Relaxed structures from a DFT study of interstitial Mo at the 1/2⟨111⟩ edge dislocation in Mo (Im-3m)

They can include metastable forms and reference structures, such as a clean host or a free molecule. Learned potentials proposed many of the starting structures, and made any amorphous part.

The defect in the dipole's cell (Mo610), relaxed in PBEsol with the first 431 atoms held:
610
Lattice="39.4671 0 0 0.48 30.9928 -2.5555 0 0 7.6665" pbc="T T T"
Mo 0.737 15.525 -1.279
Mo 19.166 15.548 -1.276
Mo 3.352 15.666 -1.283
Mo 16.553 15.688 -1.271
Mo 5.978 15.79 -1.285
Mo 13.926 15.808 -1.269
Mo 8.623 15.868 -1.281
Mo 11.278 15.875 -1.274
Mo 0.596 20.058 -1.292
Mo 3.249 20.169 -1.292
Mo 16.651 20.191 -1.264
Mo 5.921 20.255 -1.288
Mo 8.605 20.305 -1.281
Mo 11.294 20.31 -1.274
Mo 13.979 20.27 -1.267
Mo 3.116 24.606 -1.279
Mo 16.776 24.633 -1.279
Mo 5.853 24.684 -1.278
Mo 8.585 24.732 -1.278
Mo 11.314 24.739 -1.277
Mo 14.043 24.704 -1.277
Mo 39.632 28.833 -1.274
Mo 2.982 28.958 -1.275
Mo 16.897 29.002 -1.282
Mo 5.782 29.067 -1.276
Mo 8.563 29.141 -1.276
Mo 14.105 29.103 -1.283
Mo 11.332 29.156 -1.281
Mo 7.921 9.15 -0.061
Mo 0.536 0.027 -0.001
Mo 17.433 0.123 -0.001
Mo 3.369 0.162 -0.002
Mo 6.193 0.287 -0.003
Mo 14.602 0.259 -0.001
Mo 8.998 0.365 -0.001
Mo 11.792 0.355 -0.001
Mo 26 4.092 0.002
Mo 28.751 4.053 -0.001
Mo 31.499 4.063 -0.003
Mo 34.255 4.121 -0.004
Mo 23.237 4.174 0.003
Mo 37.024 4.211 -0.005
Mo 0.342 4.321 -0.009
Mo 20.457 4.281 0.006
Mo 3.151 4.448 -0.015
Mo 17.654 4.41 0.012
Mo 6.005 4.602 -0.018
Mo 14.806 4.567 0.015
Mo 11.882 4.737 0
Mo 8.942 4.756 -0.001
Mo 26.061 8.509 -0.007
Mo 28.769 8.474 -0.003
Mo 31.477 8.481 0.001
Mo 34.185 8.527 0.005
Mo 23.36 8.578 -0.009
Mo 36.887 8.604 0.007
Mo 20.668 8.673 -0.008
Mo 39.581 8.703 0.005
Mo 2.783 8.817 0
Mo 17.996 8.785 -0.003
Mo 15.368 8.926 0.015
Mo 5.402 8.957 -0.021
Mo 10.372 9.237 0.008
Mo 28.786 12.909 -0.006
Mo 31.459 12.915 0.003
Mo 26.12 12.958 -0.013
Mo 34.122 12.977 0.009
Mo 23.472 13.054 -0.015
Mo 36.768 13.08 0.011
Mo 20.845 13.179 -0.012
Mo 39.395 13.207 0.009
Mo 2.541 13.349 0.006
Mo 18.233 13.32 -0.008
Mo 5.145 13.5 0.004
Mo 15.631 13.474 -0.004
Mo 7.76 13.626 0.002
Mo 13.021 13.609 -0.001
Mo 10.391 13.67 0
Mo 39.271 17.75 -0.011
Mo 2.426 17.883 -0.013
Mo 18.353 17.864 0.012
Mo 5.066 17.995 -0.012
Mo 15.719 17.981 0.014
Mo 7.724 18.072 -0.007
Mo 10.396 18.096 0.002
Mo 13.065 18.064 0.01
Mo 2.286 22.367 -0.008
Mo 15.813 22.448 0.007
Mo 4.986 22.452 -0.007
Mo 7.693 22.509 -0.004
Mo 10.401 22.529 0.001
Mo 13.109 22.507 0.004
Mo 2.124 26.756 0.004
Mo 18.688 26.756 -0.007
Mo 4.898 26.854 0.002
Mo 7.657 26.924 0.001
Mo 10.407 26.95 0
Mo 13.156 26.926 -0.003
Mo 15.914 26.857 -0.004
Mo 38.594 30.931 -0.001
Mo 12.836 9.119 0.058
Mo 4.847 6.682 1.25
Mo 7.726 6.818 1.226
Mo 22.242 2.038 1.281
Mo 36.157 2.006 1.274
Mo 38.969 2.127 1.272
Mo 19.421 2.17 1.283
Mo 2.33 2.26 1.269
Mo 16.58 2.319 1.285
Mo 5.179 2.408 1.269
Mo 8.033 2.543 1.271
Mo 13.721 2.477 1.281
Mo 10.875 2.571 1.279
Mo 25.12 6.316 1.276
Mo 27.85 6.268 1.276
Mo 30.578 6.262 1.276
Mo 33.309 6.298 1.277
Mo 22.385 6.396 1.278
Mo 36.044 6.367 1.277
Mo 19.643 6.496 1.283
Mo 38.785 6.46 1.275
Mo 2.066 6.567 1.267
Mo 16.886 6.612 1.296
Mo 14.068 6.742 1.31
Mo 11.056 6.852 1.3
Mo 27.882 10.699 1.27
Mo 30.571 10.69 1.277
Mo 33.258 10.725 1.284
Mo 22.534 10.842 1.262
Mo 25.2 10.752 1.264
Mo 35.934 10.801 1.29
Mo 38.594 10.906 1.29
Mo 1.764 11.03 1.288
Mo 19.887 10.957 1.265
Mo 17.268 11.093 1.27
Mo 4.369 11.178 1.281
Mo 14.681 11.264 1.281
Mo 6.945 11.353 1.271
Mo 12.107 11.42 1.286
Mo 9.524 11.462 1.274
Mo 35.846 15.293 1.283
Mo 22.646 15.356 1.27
Mo 38.463 15.43 1.279
Mo 20.036 15.499 1.276
Mo 1.608 15.573 1.275
Mo 17.425 15.642 1.284
Mo 4.225 15.71 1.271
Mo 6.857 15.822 1.271
Mo 14.804 15.772 1.287
Mo 9.509 15.879 1.276
Mo 12.163 15.86 1.284
Mo 1.477 20.097 1.264
Mo 4.138 20.201 1.263
Mo 14.872 20.248 1.29
Mo 17.538 20.157 1.291
Mo 6.814 20.276 1.27
Mo 9.502 20.311 1.276
Mo 12.19 20.302 1.284
Mo 1.288 24.542 1.279
Mo 4.029 24.635 1.277
Mo 17.689 24.604 1.276
Mo 6.765 24.704 1.276
Mo 9.495 24.739 1.278
Mo 12.223 24.732 1.278
Mo 14.953 24.684 1.278
Mo 1.106 28.876 1.282
Mo 3.917 28.997 1.28
Mo 17.833 28.961 1.272
Mo 6.712 29.097 1.28
Mo 12.255 29.145 1.275
Mo 15.033 29.074 1.272
Mo 9.486 29.154 1.278
Mo 37.95 4.246 2.55
Mo 1.275 4.361 2.545
Mo 4.096 4.495 2.539
Mo 6.971 4.659 2.537
Mo 26.964 8.493 2.55
Mo 21.564 8.639 2.547
Mo 24.26 8.552 2.547
Mo 6.254 9.014 2.521
Mo 8.748 9.203 2.507
Mo 27.007 12.936 2.544
Mo 24.353 13.019 2.54
Mo 21.718 13.135 2.542
Mo 19.102 13.271 2.546
Mo 0.676 17.796 2.544
Mo 3.303 17.923 2.542
Mo 5.95 18.025 2.544
Mo 0.491 22.3 2.548
Mo 3.185 22.398 2.547
Mo 5.887 22.475 2.549
Mo 1.48 0.072 2.554
Mo 18.378 0.075 2.554
Mo 4.312 0.206 2.554
Mo 15.544 0.216 2.554
Mo 7.13 0.321 2.553
Mo 12.727 0.331 2.556
Mo 9.93 0.373 2.554
Mo 24.16 4.143 2.558
Mo 26.917 4.074 2.557
Mo 29.666 4.051 2.554
Mo 32.417 4.078 2.552
Mo 35.176 4.148 2.552
Mo 21.386 4.243 2.561
Mo 18.592 4.365 2.566
Mo 15.761 4.51 2.57
Mo 12.871 4.684 2.567
Mo 9.923 4.78 2.555
Mo 29.671 8.472 2.554
Mo 32.38 8.492 2.558
Mo 35.087 8.55 2.561
Mo 37.787 8.635 2.562
Mo 1.008 8.739 2.56
Mo 18.882 8.746 2.551
Mo 3.665 8.86 2.552
Mo 16.235 8.876 2.562
Mo 13.665 9.045 2.599
Mo 11.18 9.222 2.593
Mo 29.677 12.905 2.552
Mo 32.348 12.93 2.561
Mo 35.006 13.008 2.566
Mo 37.646 13.12 2.566
Mo 0.801 13.253 2.564
Mo 3.409 13.399 2.561
Mo 16.498 13.422 2.551
Mo 6.015 13.547 2.559
Mo 13.892 13.569 2.553
Mo 8.635 13.652 2.557
Mo 11.269 13.661 2.556
Mo 19.227 17.82 2.566
Mo 16.6 17.945 2.569
Mo 13.952 18.041 2.567
Mo 8.614 18.086 2.55
Mo 11.287 18.092 2.56
Mo 16.712 22.421 2.562
Mo 8.596 22.52 2.553
Mo 11.304 22.526 2.557
Mo 14.012 22.491 2.56
Mo 39.732 26.682 2.562
Mo 3.05 26.791 2.558
Mo 16.837 26.826 2.55
Mo 5.819 26.882 2.557
Mo 8.574 26.938 2.556
Mo 11.323 26.948 2.554
Mo 14.074 26.907 2.552
Mo 39.539 30.976 2.555
Mo 37.092 2.045 3.829
Mo 20.364 2.124 3.837
Mo 0.443 2.17 3.827
Mo 3.277 2.308 3.824
Mo 17.53 2.267 3.84
Mo 14.674 2.425 3.839
Mo 6.132 2.458 3.825
Mo 8.98 2.568 3.826
Mo 11.822 2.555 3.837
Mo 26.031 6.296 3.831
Mo 28.759 6.262 3.831
Mo 31.488 6.269 3.831
Mo 34.22 6.318 3.832
Mo 23.297 6.366 3.832
Mo 36.957 6.397 3.832
Mo 0.233 6.494 3.828
Mo 20.558 6.461 3.835
Mo 2.987 6.605 3.816
Mo 17.809 6.572 3.845
Mo 5.788 6.724 3.801
Mo 8.73 6.847 3.791
Mo 26.093 10.73 3.821
Mo 28.778 10.691 3.827
Mo 31.467 10.697 3.834
Mo 34.152 10.747 3.842
Mo 23.421 10.809 3.817
Mo 36.823 10.834 3.845
Mo 20.767 10.916 3.819
Mo 39.476 10.945 3.845
Mo 18.138 11.045 3.824
Mo 2.636 11.076 3.842
Mo 5.231 11.236 3.833
Mo 15.54 11.203 3.832
Mo 7.805 11.399 3.826
Mo 12.967 11.376 3.841
Mo 10.387 11.468 3.835
Mo 36.719 15.337 3.837
Mo 20.905 15.451 3.829
Mo 39.334 15.478 3.833
Mo 2.48 15.62 3.828
Mo 18.296 15.595 3.837
Mo 15.679 15.732 3.841
Mo 5.101 15.752 3.825
Mo 7.739 15.848 3.828
Mo 13.045 15.837 3.841
Mo 10.394 15.881 3.835
Mo 2.362 20.134 3.819
Mo 18.423 20.121 3.846
Mo 5.028 20.23 3.821
Mo 15.762 20.221 3.846
Mo 7.709 20.293 3.827
Mo 10.398 20.313 3.834
Mo 13.085 20.288 3.841
Mo 2.202 24.575 3.833
Mo 4.942 24.661 3.832
Mo 7.675 24.72 3.832
Mo 10.405 24.741 3.833
Mo 13.133 24.72 3.833
Mo 15.864 24.66 3.832
Mo 2.045 28.918 3.836
Mo 18.771 28.919 3.827
Mo 4.851 29.034 3.835
Mo 15.964 29.04 3.828
Mo 7.638 29.122 3.835
Mo 13.179 29.128 3.829
Mo 10.409 29.159 3.832
Mo 15.018 6.695 3.86
Mo 12.106 6.833 3.881
Mo 19.324 0.027 5.11
Mo 2.425 0.117 5.11
Mo 5.254 0.248 5.109
Mo 16.488 0.17 5.109
Mo 8.065 0.348 5.109
Mo 13.663 0.298 5.111
Mo 10.86 0.369 5.109
Mo 25.081 4.116 5.113
Mo 27.834 4.061 5.111
Mo 30.582 4.054 5.108
Mo 33.335 4.097 5.107
Mo 22.313 4.207 5.115
Mo 36.099 4.179 5.106
Mo 19.526 4.322 5.119
Mo 38.878 4.283 5.103
Mo 2.211 4.403 5.099
Mo 5.047 4.546 5.093
Mo 16.71 4.458 5.126
Mo 13.843 4.626 5.127
Mo 7.948 4.712 5.099
Mo 10.895 4.772 5.108
Mo 25.16 8.528 5.103
Mo 27.866 8.482 5.106
Mo 30.574 8.474 5.11
Mo 33.283 8.508 5.114
Mo 22.462 8.607 5.102
Mo 35.988 8.576 5.117
Mo 19.774 8.708 5.104
Mo 38.685 8.668 5.117
Mo 1.898 8.776 5.114
Mo 17.114 8.829 5.112
Mo 4.54 8.907 5.101
Mo 14.512 8.981 5.139
Mo 7.095 9.082 5.061
Mo 9.574 9.234 5.087
Mo 27.895 12.919 5.101
Mo 30.568 12.907 5.111
Mo 25.235 12.986 5.096
Mo 33.236 12.951 5.118
Mo 35.888 13.042 5.121
Mo 22.594 13.093 5.096
Mo 19.972 13.224 5.099
Mo 38.521 13.163 5.121
Mo 1.672 13.3 5.119
Mo 4.277 13.45 5.115
Mo 17.365 13.37 5.104
Mo 14.762 13.523 5.107
Mo 6.886 13.59 5.114
Mo 12.146 13.64 5.111
Mo 9.513 13.667 5.112
Mo 38.4 17.703 5.101
Mo 1.55 17.84 5.099
Mo 20.099 17.774 5.12
Mo 17.478 17.906 5.124
Mo 4.184 17.96 5.098
Mo 14.837 18.013 5.123
Mo 6.836 18.051 5.101
Mo 9.504 18.094 5.109
Mo 12.177 18.081 5.118
Mo 1.388 22.334 5.103
Mo 4.085 22.426 5.103
Mo 17.611 22.392 5.118
Mo 6.79 22.494 5.105
Mo 9.499 22.527 5.11
Mo 12.207 22.519 5.113
Mo 14.913 22.471 5.117
Mo 1.196 26.72 5.116
Mo 3.974 26.824 5.113
Mo 17.761 26.792 5.105
Mo 6.739 26.905 5.112
Mo 9.491 26.947 5.111
Mo 12.239 26.94 5.108
Mo 14.993 26.884 5.107
Mo 37.65 30.886 5.111
Mo 20.75 30.972 5.11
Mo 12.011 9.179 5.168
Mo 6.746 6.771 6.35
Mo 35.223 1.969 6.385
Mo 21.304 2.08 6.392
Mo 38.03 2.085 6.383
Mo 1.385 2.214 6.382
Mo 18.477 2.218 6.394
Mo 4.227 2.357 6.38
Mo 15.628 2.372 6.396
Mo 7.084 2.505 6.384
Mo 12.77 2.521 6.391
Mo 9.927 2.575 6.386
Mo 24.209 6.34 6.387
Mo 26.94 6.28 6.386
Mo 29.668 6.26 6.387
Mo 32.398 6.281 6.387
Mo 35.132 6.341 6.387
Mo 21.472 6.427 6.389
Mo 37.871 6.428 6.387
Mo 1.149 6.53 6.381
Mo 18.727 6.533 6.397
Mo 3.913 6.644 6.367
Mo 15.956 6.653 6.412
Mo 13.098 6.794 6.433
Mo 9.837 6.851 6.375
Mo 26.987 10.712 6.378
Mo 29.674 10.688 6.385
Mo 32.363 10.709 6.392
Mo 24.31 10.779 6.374
Mo 35.044 10.772 6.399
Mo 21.649 10.878 6.373
Mo 37.71 10.868 6.401
Mo 0.888 10.987 6.401
Mo 19.011 11 6.377
Mo 3.505 11.125 6.396
Mo 16.403 11.146 6.383
Mo 6.089 11.297 6.385
Mo 13.826 11.325 6.396
Mo 8.665 11.438 6.381
Mo 11.248 11.452 6.396
Mo 21.775 15.403 6.383
Mo 37.592 15.383 6.391
Mo 29.672 19.538 -1.275
Mo 27.083 19.603 -1.272
Mo 32.266 19.609 -1.286
Mo 24.504 19.769 -1.266
Mo 34.851 19.761 -1.292
Mo 21.911 19.936 -1.261
Mo 37.446 19.915 -1.293
Mo 19.293 20.076 -1.262
Mo 24.961 24.287 -1.259
Mo 22.215 24.424 -1.271
Mo 37.13 24.394 -1.278
Mo 0.389 24.507 -1.279
Mo 19.497 24.539 -1.276
Mo 28.254 28.449 -1.271
Mo 31.124 28.454 -1.275
Mo 25.389 28.574 -1.275
Mo 33.974 28.567 -1.28
Mo 22.531 28.74 -1.28
Mo 36.818 28.711 -1.273
Mo 19.705 28.88 -1.282
Mo 27.847 24.154 -1.186
Mo 31.411 24.178 -1.216
Mo 34.383 24.277 -1.249
Mo 28.801 17.343 -0.003
Mo 26.175 17.423 0.001
Mo 31.432 17.354 -0.004
Mo 34.054 17.457 -0.007
Mo 23.566 17.565 0.005
Mo 36.663 17.598 -0.009
Mo 20.962 17.718 0.008
Mo 28.85 21.812 -0.013
Mo 31.311 21.819 0.019
Mo 26.349 21.918 0
Mo 33.834 21.984 -0.014
Mo 23.786 22.103 0.016
Mo 36.433 22.132 -0.015
Mo 21.158 22.244 0.014
Mo 39.078 22.257 -0.012
Mo 18.496 22.356 0.01
Mo 27.194 26.314 0.029
Mo 30.195 26.271 -0.018
Mo 33.163 26.376 -0.002
Mo 24.275 26.499 -0.007
Mo 36.024 26.526 0.007
Mo 21.462 26.64 -0.004
Mo 38.814 26.645 0.005
Mo 30.146 30.633 0.001
Mo 27.342 30.67 0.002
Mo 32.952 30.693 0
Mo 24.527 30.786 0.001
Mo 35.77 30.808 -0.001
Mo 21.693 30.928 0
Mo 25.905 24.237 1.228
Mo 29.339 24.203 1.208
Mo 32.506 24.189 1.224
Mo 30.586 1.849 1.276
Mo 25.04 1.927 1.281
Mo 27.819 1.854 1.279
Mo 33.363 1.91 1.274
Mo 27.91 15.139 1.272
Mo 30.563 15.125 1.276
Mo 25.268 15.222 1.268
Mo 33.212 15.182 1.281
Mo 30.544 19.542 1.267
Mo 27.95 19.58 1.277
Mo 33.13 19.643 1.265
Mo 25.363 19.716 1.288
Mo 35.712 19.813 1.26
Mo 22.775 19.883 1.29
Mo 20.17 20.032 1.292
Mo 38.318 19.962 1.26
Mo 35.313 24.316 1.267
Mo 23.134 24.381 1.273
Mo 38.038 24.434 1.273
Mo 20.402 24.501 1.281
Mo 29.193 28.437 1.282
Mo 26.332 28.528 1.278
Mo 32.06 28.477 1.274
Mo 34.924 28.617 1.278
Mo 23.479 28.688 1.276
Mo 20.644 28.836 1.273
Mo 37.761 28.755 1.281
Mo 34.927 17.497 2.549
Mo 37.532 17.647 2.546
Mo 29.679 21.751 2.547
Mo 32.196 21.806 2.539
Mo 27.183 21.886 2.54
Mo 34.722 22.017 2.538
Mo 37.319 22.172 2.54
Mo 28.143 26.292 2.549
Mo 31.199 26.303 2.519
Mo 25.212 26.448 2.543
Mo 34.143 26.432 2.545
Mo 22.388 26.601 2.545
Mo 19.604 26.724 2.55
Mo 29.68 17.336 2.553
Mo 27.049 17.387 2.553
Mo 32.311 17.378 2.55
Mo 24.436 17.513 2.559
Mo 21.832 17.666 2.562
Mo 24.629 22.032 2.553
Mo 22.03 22.196 2.567
Mo 19.383 22.321 2.566
Mo 36.961 26.57 2.559
Mo 28.278 30.639 2.558
Mo 31.077 30.639 2.557
Mo 25.469 30.739 2.558
Mo 33.887 30.725 2.554
Mo 36.713 30.85 2.554
Mo 22.639 30.879 2.557
Mo 31.242 23.983 3.734
Mo 28.741 1.846 3.834
Mo 25.97 1.896 3.837
Mo 31.511 1.863 3.831
Mo 34.294 1.941 3.831
Mo 23.177 1.999 3.837
Mo 28.794 15.127 3.827
Mo 31.448 15.135 3.835
Mo 26.146 15.187 3.824
Mo 34.093 15.212 3.838
Mo 23.517 15.303 3.824
Mo 28.81 19.547 3.825
Mo 31.404 19.572 3.838
Mo 26.222 19.664 3.827
Mo 33.991 19.701 3.827
Mo 23.641 19.83 3.847
Mo 36.58 19.865 3.815
Mo 21.043 19.986 3.849
Mo 39.192 20.008 3.817
Mo 26.488 24.113 3.83
Mo 33.666 24.192 3.847
Mo 23.972 24.33 3.833
Mo 36.252 24.354 3.835
Mo 21.303 24.466 3.834
Mo 38.945 24.472 3.833
Mo 18.588 24.573 3.835
Mo 30.156 28.429 3.833
Mo 27.291 28.471 3.839
Mo 33.018 28.514 3.83
Mo 24.434 28.63 3.834
Mo 35.872 28.662 3.834
Mo 21.588 28.788 3.829
Mo 38.7 28.796 3.837
Mo 28.898 24.004 3.931
Mo 30.554 17.34 5.107
Mo 27.92 17.359 5.108
Mo 33.181 17.415 5.106
Mo 25.302 17.461 5.112
Mo 35.793 17.548 5.104
Mo 22.699 17.613 5.117
Mo 27.99 21.764 5.119
Mo 30.489 21.773 5.115
Mo 33.005 21.926 5.126
Mo 25.477 21.966 5.131
Mo 22.902 22.147 5.127
Mo 35.578 22.071 5.106
Mo 38.199 22.215 5.101
Mo 20.272 22.283 5.125
Mo 29.188 26.298 5.148
Mo 32.215 26.325 5.118
Mo 26.184 26.383 5.138
Mo 35.092 26.489 5.128
Mo 23.322 26.551 5.112
Mo 37.89 26.61 5.12
Mo 20.53 26.684 5.107
Mo 29.214 30.629 5.111
Mo 26.411 30.698 5.112
Mo 32.014 30.658 5.108
Mo 23.585 30.831 5.113
Mo 34.828 30.763 5.11
Mo 29.664 1.845 6.387
Mo 26.895 1.873 6.392
Mo 32.436 1.884 6.385
Mo 24.111 1.961 6.392
Mo 29.678 15.121 6.385
Mo 27.028 15.161 6.381
Mo 32.331 15.154 6.39
Mo 34.97 15.249 6.393
Mo 24.392 15.261 6.38
